Relaxed structures from a DFT study of SiHN(CH3)2 adsorbed on Si-terminated IrSi(011) (axes b < a < c)

They can include metastable forms and reference structures, such as a clean host or a free molecule. Learned potentials proposed many of the starting structures, and made any amorphous part.

A slab (C2H7Ir48NSi49), relaxed in rev-vdW-DF2 with the first 48 atoms held:
107
Lattice="13.176 0 0 -5.5698 11.9409 0 0 0 25" pbc="T T F"
Si 6.923 2.416 6
Si -0.296 2.818 6
Si 2.237 5.401 6
Si 8.194 5.803 6
Si -2.449 8.386 6
Si 3.507 8.788 6
Si 6.04 11.371 6
Si -1.179 11.774 6
Ir 0.398 0.6 6.788
Ir 4.62 2.107 6.788
Ir 8.888 3.585 6.788
Ir -0.066 5.092 6.788
Ir 4.201 6.571 6.788
Ir 8.423 8.078 6.788
Ir -0.485 9.556 6.788
Ir 3.737 11.063 6.788
Ir 6.696 0.194 7.05
Ir 10.963 1.672 7.05
Ir 2.009 3.179 7.05
Ir 6.277 4.657 7.05
Ir -2.677 6.164 7.05
Ir 1.59 7.643 7.05
Ir 5.812 9.15 7.05
Ir -3.096 10.628 7.05
Si 2.703 0.961 7.837
Si 8.66 1.364 7.837
Si 11.193 3.947 7.837
Si 3.973 4.349 7.837
Si 6.506 6.932 7.837
Si -0.713 7.334 7.837
Si 1.82 9.917 7.837
Si 7.777 10.319 7.837
Si 12.434 0.724 8.916
Si 5.215 1.126 8.916
Si 7.747 3.709 8.916
Si 0.528 4.111 8.916
Si 3.061 6.694 8.916
Si 9.018 7.096 8.916
Si -1.625 9.68 8.916
Si 4.331 10.082 8.916
Ir 10.131 0.415 9.704
Ir 1.222 1.894 9.704
Ir 5.444 3.401 9.704
Ir 9.712 4.879 9.704
Ir 0.758 6.386 9.704
Ir 5.025 7.864 9.704
Ir -3.929 9.371 9.704
Ir 0.339 10.849 9.704
Ir 7.538 1.512 9.931
Ir -1.376 2.979 9.915
Ir 2.832 4.485 9.913
Ir 7.113 5.968 9.929
Ir -1.846 7.474 9.918
Ir 2.432 8.958 9.919
Ir 6.638 10.463 9.917
Ir -2.259 11.93 9.912
Si 3.497 2.284 10.73
Si 4.803 5.649 10.711
Si 7.311 8.257 10.737
Si 0.139 8.622 10.739
Si -4.55 11.611 10.745
Si 9.494 2.663 10.762
Si -1.169 5.257 10.753
Si 2.622 11.232 10.761
Si 0.112 2.153 11.887
Si 6.152 2.487 11.86
Si 8.637 5.121 11.864
Si 1.473 5.471 11.895
Si 3.924 8.106 11.883
Si -3.223 8.479 11.883
Si -0.758 11.083 11.874
Si 5.246 11.464 11.884
Ir 6.85 0.288 12.615
Ir 10.937 1.882 12.563
Ir 2.176 3.264 12.634
Ir 6.361 4.816 12.601
Ir -2.52 6.258 12.609
Ir 1.63 7.812 12.582
Ir 5.963 9.253 12.606
Ir -3.076 10.816 12.6
Ir 4.205 1.335 12.734
Ir -0.483 4.332 12.82
Ir 3.723 5.823 12.797
Ir 8.008 7.319 12.78
Ir -0.986 8.845 12.803
Ir 3.319 10.298 12.824
Ir 7.479 11.849 12.792
Ir 8.365 2.867 13.125
Si 1.862 1.059 13.417
Si -0.252 6.617 13.416
Si 5.663 7.04 13.395
Si 8.222 9.6 13.4
Si 0.986 10.004 13.425
Si 9.102 0.624 13.47
Si 4.424 3.587 13.535
Si 10.383 4.062 13.463
Si 6.969 3.937 14.677
H 5.57 1.309 15.251
N 5.225 3.405 15.298
H 4.721 5.421 15.778
C 5.149 2.062 15.932
H 7.438 4.669 15.899
H 4.1 1.81 16.149
C 4.683 4.424 16.239
H 3.633 4.185 16.466
H 5.724 2.074 16.872
H 5.272 4.427 17.169

A slab (C2H7Ir48NSi49), relaxed in rev-vdW-DF2 with the first 48 atoms held:
107
Lattice="13.176 0 0 -5.5698 11.9409 0 0 0 25" pbc="T T F"
Si 6.923 2.416 6
Si -0.296 2.818 6
Si 2.237 5.401 6
Si 8.194 5.803 6
Si -2.449 8.386 6
Si 3.507 8.788 6
Si 6.04 11.371 6
Si -1.179 11.774 6
Ir 0.398 0.6 6.788
Ir 4.62 2.107 6.788
Ir 8.888 3.585 6.788
Ir -0.066 5.092 6.788
Ir 4.201 6.571 6.788
Ir 8.423 8.078 6.788
Ir -0.485 9.556 6.788
Ir 3.737 11.063 6.788
Ir 6.696 0.194 7.05
Ir 10.963 1.672 7.05
Ir 2.009 3.179 7.05
Ir 6.277 4.657 7.05
Ir -2.677 6.164 7.05
Ir 1.59 7.643 7.05
Ir 5.812 9.15 7.05
Ir -3.096 10.628 7.05
Si 2.703 0.961 7.837
Si 8.66 1.364 7.837
Si 11.193 3.947 7.837
Si 3.973 4.349 7.837
Si 6.506 6.932 7.837
Si -0.713 7.334 7.837
Si 1.82 9.917 7.837
Si 7.777 10.319 7.837
Si 12.434 0.724 8.916
Si 5.215 1.126 8.916
Si 7.747 3.709 8.916
Si 0.528 4.111 8.916
Si 3.061 6.694 8.916
Si 9.018 7.096 8.916
Si -1.625 9.68 8.916
Si 4.331 10.082 8.916
Ir 10.131 0.415 9.704
Ir 1.222 1.894 9.704
Ir 5.444 3.401 9.704
Ir 9.712 4.879 9.704
Ir 0.758 6.386 9.704
Ir 5.025 7.864 9.704
Ir -3.929 9.371 9.704
Ir 0.339 10.849 9.704
Ir 7.526 1.505 9.922
Ir -1.377 2.975 9.912
Ir 2.839 4.488 9.913
Ir 7.123 5.976 9.93
Ir 2.427 8.942 9.909
Ir 6.641 10.463 9.917
Ir -2.258 11.932 9.886
Ir -1.838 7.471 9.97
Si 3.51 2.267 10.736
Si 9.513 2.649 10.738
Si -1.158 5.24 10.73
Si 4.821 5.639 10.739
Si 7.293 8.265 10.733
Si 2.632 11.223 10.744
Si -4.561 11.622 10.731
Si 0.137 8.63 10.752
Si -3.245 8.473 11.816
Si 0.106 2.128 11.892
Si 6.133 2.49 11.882
Si 8.616 5.106 11.876
Si 1.461 5.472 11.859
Si 3.928 8.12 11.883
Si -0.768 11.055 11.895
Si 5.266 11.431 11.899
Ir -3.06 10.81 12.497
Ir 6.833 0.263 12.593
Ir 10.986 1.838 12.59
Ir 2.148 3.265 12.588
Ir 6.29 4.829 12.591
Ir 1.588 7.849 12.557
Ir 5.992 9.227 12.633
Ir 8.005 7.293 12.749
Ir 4.196 1.336 12.791
Ir 8.372 2.858 12.791
Ir -0.514 4.345 12.814
Ir 3.678 5.868 12.79
Ir -2.597 6.265 12.787
Ir 3.308 10.292 12.809
Ir 7.5 11.795 12.815
Ir -1.047 8.787 13.031
Si 9.099 0.63 13.406
Si 1.861 1.034 13.394
Si 4.407 3.619 13.398
Si -0.186 6.577 13.432
Si 5.665 7.021 13.409
Si 10.336 4.003 13.46
Si 8.269 9.583 13.526
Si 0.966 10.007 13.468
Si -2.701 7.885 14.547
N -4.105 9.071 15.203
H -2.772 10.715 15.361
H 7.752 7.438 15.566
H -2.36 7.402 15.933
C -3.489 10.174 15.992
C 8.144 8.316 16.096
H -4.274 10.869 16.328
H 7.303 8.963 16.386
H -2.972 9.752 16.868
H 8.687 7.99 16.995

A slab (C2H7Ir48NSi49), relaxed in rev-vdW-DF2 with the first 48 atoms held:
107
Lattice="13.176 0 0 -5.5698 11.9409 0 0 0 25" pbc="T T F"
Si 6.923 2.416 6
Si -0.296 2.818 6
Si 2.237 5.401 6
Si 8.194 5.803 6
Si -2.449 8.386 6
Si 3.507 8.788 6
Si 6.04 11.371 6
Si -1.179 11.774 6
Ir 0.398 0.6 6.788
Ir 4.62 2.107 6.788
Ir 8.888 3.585 6.788
Ir -0.066 5.092 6.788
Ir 4.201 6.571 6.788
Ir 8.423 8.078 6.788
Ir -0.485 9.556 6.788
Ir 3.737 11.063 6.788
Ir 6.696 0.194 7.05
Ir 10.963 1.672 7.05
Ir 2.009 3.179 7.05
Ir 6.277 4.657 7.05
Ir -2.677 6.164 7.05
Ir 1.59 7.643 7.05
Ir 5.812 9.15 7.05
Ir -3.096 10.628 7.05
Si 2.703 0.961 7.837
Si 8.66 1.364 7.837
Si 11.193 3.947 7.837
Si 3.973 4.349 7.837
Si 6.506 6.932 7.837
Si -0.713 7.334 7.837
Si 1.82 9.917 7.837
Si 7.777 10.319 7.837
Si 12.434 0.724 8.916
Si 5.215 1.126 8.916
Si 7.747 3.709 8.916
Si 0.528 4.111 8.916
Si 3.061 6.694 8.916
Si 9.018 7.096 8.916
Si -1.625 9.68 8.916
Si 4.331 10.082 8.916
Ir 10.131 0.415 9.704
Ir 1.222 1.894 9.704
Ir 5.444 3.401 9.704
Ir 9.712 4.879 9.704
Ir 0.758 6.386 9.704
Ir 5.025 7.864 9.704
Ir -3.929 9.371 9.704
Ir 0.339 10.849 9.704
Ir 7.527 1.505 9.915
Ir -1.381 2.971 9.917
Ir 2.838 4.49 9.915
Ir 7.111 5.96 9.914
Ir -1.849 7.471 9.911
Ir 2.429 8.954 9.922
Ir -2.253 11.928 9.897
Ir 6.651 10.473 9.982
Si 3.515 2.268 10.729
Si -1.176 5.254 10.736
Si 4.821 5.637 10.731
Si 7.329 8.237 10.726
Si 0.13 8.621 10.738
Si 2.62 11.23 10.742
Si -4.518 11.603 10.711
Si 9.507 2.652 10.753
Si 5.214 11.452 11.839
Si 0.073 2.102 11.893
Si 6.124 2.478 11.882
Si 8.586 5.109 11.877
Si 1.429 5.465 11.876
Si 3.901 8.105 11.88
Si -3.246 8.445 11.861
Si -0.789 11.077 11.874
Ir -3.104 10.787 12.547
Ir 6.829 0.267 12.587
Ir 10.957 1.833 12.624
Ir 2.129 3.233 12.56
Ir 6.277 4.816 12.585
Ir -2.543 6.244 12.582
Ir 1.591 7.809 12.584
Ir 5.9 9.231 12.735
Ir 4.176 1.325 12.788
Ir 8.356 2.874 12.805
Ir -0.505 4.316 12.792
Ir 3.663 5.838 12.776
Ir 7.985 7.314 12.773
Ir -1.019 8.833 12.797
Ir 3.297 10.301 12.819
Ir 7.433 11.762 12.857
Si 9.065 0.642 13.425
Si 1.831 1.016 13.392
Si 4.387 3.602 13.397
Si 10.336 4.035 13.418
Si -0.286 6.597 13.411
Si 5.64 6.986 13.397
Si 0.955 9.996 13.417
Si 8.347 9.522 13.583
Si 6.277 10.613 14.598
N 7.797 9.751 15.431
H 6.927 7.822 15.619
H -4.386 11.606 15.724
H 5.444 11.03 15.772
C 7.54 8.514 16.206
C -4.545 10.661 16.256
H 8.495 8.02 16.446
H -3.569 10.193 16.455
H 7.016 8.768 17.14
H -5.057 10.861 17.21
